Relaxed structures: Pnnm PtGe2(110) on Pnma TiSi(110)

3 cells of PtGe2(110) on 2 of TiSi(110), with [1-1-1] along [1-11]; the film is strained by +2.9% and −3.4% in the plane and +0.3% along its normal. The learned potential PET-MAD placed the film on the substrate, for up to three pairs of terminations. DFT then relaxed up to 6 Å on each side of the interface, with the rest of the substrate held and the rest of the film rigid, and the same atoms of each slab alone.

The interface (36 Ge, 18 Pt, 32 Si and 32 Ti atoms), relaxed in r2SCAN+rVV10:
118
Lattice="4.9881 7.4433 0 -4.9881 7.4433 0 0 0 38.4" pbc="T T F"
Ti -3.042 5.649 7.147
Ti 1.946 5.649 7.147
Si -0.548 4.837 7.218
Si -0.548 12.28 7.218
Si -3.206 8.117 7.442
Si 1.782 8.117 7.442
Ti -0.623 7.326 8.097
Ti 4.365 7.326 8.097
Ti 0.637 2.788 8.523
Ti 0.637 10.232 8.523
Si -1.806 9.532 8.693
Si 3.182 9.532 8.693
Si 0.682 5.229 9.206
Si 0.682 12.672 9.206
Ti -1.872 4.489 9.58
Ti -1.872 11.932 9.58
Ti -3.138 7.371 10.025
Ti 1.85 7.371 10.025
Si -0.746 6.614 10.488
Si 4.242 6.614 10.488
Si -3.185 9.805 10.722
Si 1.803 9.805 10.722
Ti -0.634 1.622 11.126
Ti -0.634 9.065 11.126
Ti 0.635 4.475 11.633
Ti 0.636 11.918 11.633
Si -1.774 3.738 12.029
Si -1.774 11.181 12.029
Si -4.266 6.939 12.299
Si 0.722 6.939 12.299
Ti -1.855 6.191 12.716
Ti 3.133 6.191 12.716
Ti -3.133 9.07 13.187
Ti 1.855 9.07 13.187
Si -0.721 8.308 13.632
Si 4.269 8.316 13.599
Si 1.78 4.101 13.891
Si 1.768 11.532 13.882
Ti -0.631 3.342 14.285
Ti -0.642 10.78 14.312
Ti 0.648 6.221 14.778
Ti 0.634 13.662 14.774
Si -1.775 5.476 15.133
Si 3.199 5.475 15.206
Si 0.748 1.242 15.434
Si 0.726 8.686 15.489
Ti 3.139 7.928 15.883
Ti -1.835 7.907 15.989
Ti 1.89 10.814 16.34
Ti 1.884 3.369 16.355
Si -0.68 2.603 16.737
Si -0.686 10.075 16.808
Si -3.128 5.812 17.026
Si 1.767 5.835 17.145
Ti -0.639 5.081 17.335
Ti -0.625 12.546 17.447
Ti -4.287 7.953 17.848
Ti 0.637 8.046 17.984
Si 3.22 7.176 18.408
Si 0.737 3.175 18.572
Si -1.732 7.061 18.682
Si 0.722 10.652 18.695
Ti -1.887 9.606 18.982
Ti 3.178 9.643 18.963
Ge 0.917 13.166 19.544
Ge -0.991 4.764 19.891
Ge 0.618 1.434 20.294
Ge 3.246 5.317 20.434
Ge 1.809 7.727 20.529
Ge -0.133 10.151 20.938
Pt -0.642 7.755 21.073
Pt 1.897 11.588 21.307
Pt 0.888 5.46 21.527
Pt -2.547 10.541 21.483
Pt 3.491 9.245 21.596
Pt 0.137 14.104 21.66
Ge -2.834 8.094 22.334
Ge -1.437 5.716 22.403
Ge 0.246 3.264 22.548
Ge 2.074 10.082 23.43
Ge 0.461 12.469 23.421
Ge 3.734 7.603 23.463
Ge 0.102 8.579 23.707
Ge -1.587 11.076 23.746
Ge 1.774 6.128 23.756
Ge -3.085 8.076 24.826
Ge 0.239 3.111 24.948
Ge -1.443 5.608 24.88
Pt -0.439 0.82 25.708
Pt -2.102 3.301 25.708
Pt 2.052 4.542 25.707
Pt -3.765 5.782 25.708
Pt 0.389 7.023 25.707
Pt -1.273 9.504 25.707
Ge 3.875 5.983 26.488
Ge 2.212 8.464 26.488
Ge 0.55 10.945 26.488
Ge 0.647 5.425 27.66
Ge -1.016 7.906 27.66
Ge -2.679 10.387 27.66
Ge 0.359 1.465 28.002
Ge -1.304 3.946 28.002
Ge -2.967 6.427 28.002
Ge 3.787 5.9 28.942
Ge 2.125 8.381 28.942
Ge 0.462 10.862 28.942
Pt -1.035 2.35 29.918
Pt -2.697 4.832 29.918
Pt 1.512 6.136 29.92
Pt -4.36 7.312 29.918
Pt -0.151 8.617 29.92
Pt -1.813 11.098 29.92
Ge 0.788 3.822 30.588
Ge -0.875 6.303 30.588
Ge -2.537 8.784 30.588
Ge 3.369 7.539 31.316
Ge 1.706 10.021 31.316
Ge 0.043 12.502 31.316

The strained slab of Pnnm PtGe2(110) alone (36 Ge and 18 Pt atoms), relaxed in r2SCAN+rVV10:
54
Lattice="4.9881 7.4433 0 -4.9881 7.4433 0 0 0 25.6" pbc="T T F"
Ge 0.732 1.497 7.253
Ge -0.931 3.978 7.254
Ge -2.594 6.459 7.253
Ge 3.337 5.195 7.863
Ge 1.674 7.676 7.863
Ge 0.011 10.157 7.863
Pt 0.933 5.346 8.595
Pt -0.73 7.827 8.595
Pt 3.485 9.157 8.585
Pt -2.392 10.308 8.595
Pt 1.822 11.638 8.585
Pt 0.16 14.119 8.585
Ge 0.33 3.103 9.583
Ge -1.333 5.584 9.583
Ge -2.995 8.066 9.583
Ge 3.754 7.552 10.511
Ge 2.091 10.033 10.511
Ge 0.428 12.514 10.511
Ge 1.805 6.076 10.86
Ge 0.143 8.557 10.86
Ge -1.52 11.038 10.86
Ge 0.241 3.055 12.014
Ge -1.421 5.536 12.014
Ge -3.084 8.017 12.014
Pt -0.432 0.764 12.806
Pt -2.095 3.245 12.806
Pt 2.059 4.486 12.805
Pt -3.757 5.726 12.806
Pt 0.397 6.967 12.805
Pt -1.266 9.448 12.805
Ge 3.882 5.927 13.586
Ge 2.22 8.408 13.586
Ge 0.557 10.889 13.586
Ge 0.654 5.369 14.758
Ge -1.009 7.85 14.758
Ge -2.671 10.331 14.758
Ge 0.366 1.408 15.1
Ge -1.297 3.889 15.1
Ge -2.959 6.371 15.1
Ge 3.795 5.844 16.041
Ge 2.132 8.325 16.041
Ge 0.469 10.806 16.041
Pt -1.027 2.294 17.016
Pt -2.69 4.775 17.016
Pt 1.519 6.08 17.019
Pt -4.353 7.256 17.016
Pt -0.143 8.561 17.019
Pt -1.806 11.042 17.019
Ge 0.795 3.765 17.686
Ge -0.867 6.247 17.686
Ge -2.53 8.728 17.686
Ge 3.376 7.483 18.414
Ge 1.713 9.964 18.414
Ge 0.051 12.445 18.414

The interface (36 Ge, 18 Pt, 32 Si and 32 Ti atoms), relaxed in r2SCAN+rVV10:
118
Lattice="4.9881 7.4433 0 -4.9881 7.4433 0 0 0 38.4" pbc="T T F"
Si -3.152 8.054 6.973
Si 1.836 8.054 6.973
Ti -0.639 7.457 7.59
Ti 4.349 7.457 7.59
Ti 0.602 2.746 8.09
Ti 0.602 10.189 8.09
Si -1.855 9.588 8.173
Si 3.133 9.588 8.173
Si 0.633 5.261 8.444
Si 0.633 12.705 8.444
Ti -1.896 4.509 9.102
Ti -1.896 11.952 9.102
Ti -3.135 7.362 9.501
Ti 1.853 7.362 9.501
Si -0.72 6.593 9.92
Si 4.268 6.593 9.92
Si -3.172 9.814 10.224
Si 1.816 9.814 10.224
Ti -0.628 1.622 10.598
Ti -0.628 9.065 10.598
Ti 0.645 4.509 11.04
Ti 0.645 11.952 11.04
Si -1.756 3.751 11.506
Si -1.756 11.195 11.506
Si -4.263 6.955 11.773
Si 0.725 6.955 11.773
Ti -1.859 6.202 12.193
Ti 3.129 6.202 12.193
Ti -3.133 9.07 12.645
Ti 1.855 9.07 12.645
Si -0.722 8.322 13.062
Si 4.266 8.322 13.062
Si 1.772 4.101 13.341
Si 1.772 11.544 13.341
Ti -0.639 3.353 13.758
Ti -0.639 10.796 13.758
Ti 0.632 6.239 14.202
Ti 0.652 13.678 14.227
Si 3.231 5.479 14.633
Si -1.769 5.467 14.658
Si 0.727 1.272 14.916
Si 0.718 8.712 14.929
Ti 3.138 7.956 15.319
Ti -1.844 7.939 15.368
Ti 1.851 3.408 15.848
Ti 1.853 10.845 15.86
Si -0.721 2.623 16.238
Si -0.723 10.07 16.246
Si 1.768 5.921 16.417
Si -3.186 5.892 16.498
Ti -0.633 5.117 16.947
Ti -0.615 12.531 16.9
Ti -4.289 8 17.366
Ti 0.663 8.012 17.399
Si 3.302 7.181 17.788
Si -1.787 7.223 17.937
Si 0.664 2.937 18.15
Si 0.657 10.455 18.182
Ti 3.1 9.639 18.525
Ti -1.862 9.736 18.53
Ti 1.796 5.148 18.702
Ti -3.197 5.231 18.927
Si -0.789 4.357 19.402
Si -0.719 12.081 19.443
Ge 1.895 7.488 19.701
Ge 0.27 0.67 19.921
Ge -0.633 7.675 20.358
Ge 1.947 3.611 20.608
Ge 1.305 10.144 20.7
Ge -2.082 5.219 21.317
Pt 3.218 8.709 21.436
Pt 1.352 5.997 21.604
Pt -1.079 9.819 21.572
Pt 0.465 12.319 21.585
Pt -2.875 7.492 21.685
Pt -0.29 3.655 21.768
Ge -0.183 14.592 22.542
Ge -3.437 9.626 22.706
Ge -1.726 12.218 22.66
Ge 1.735 7.71 23.447
Ge -1.7 2.675 23.585
Ge 0.055 5.295 23.625
Ge -1.936 6.739 23.925
Ge -0.264 9.175 23.866
Ge 1.352 11.662 23.902
Ge 4.826 7.252 25.01
Ge 1.519 2.304 25.125
Ge 3.17 4.769 25.084
Pt -0.83 2.096 25.854
Pt 0.833 4.577 25.854
Pt -3.326 5.817 25.853
Pt 2.496 7.058 25.854
Pt -1.664 8.298 25.853
Pt -0.001 10.779 25.853
Ge -1.504 4.376 26.634
Ge 0.159 6.857 26.634
Ge 1.822 9.338 26.634
Ge -3.069 7.415 27.806
Ge -1.406 9.896 27.806
Ge 0.256 12.377 27.806
Ge -0.032 1.451 28.148
Ge 1.631 3.933 28.148
Ge 3.294 6.414 28.148
Ge -1.591 4.459 29.089
Ge 0.072 6.94 29.089
Ge 1.734 9.421 29.089
Pt 0.237 3.047 30.064
Pt 1.9 5.528 30.064
Pt -2.204 6.704 30.067
Pt 3.563 8.009 30.064
Pt -0.541 9.185 30.067
Pt 1.121 11.666 30.067
Ge -2.928 9.019 30.734
Ge -1.265 11.5 30.734
Ge 0.397 13.981 30.734
Ge -0.347 5.301 31.462
Ge 1.315 7.782 31.462
Ge 2.978 10.263 31.462
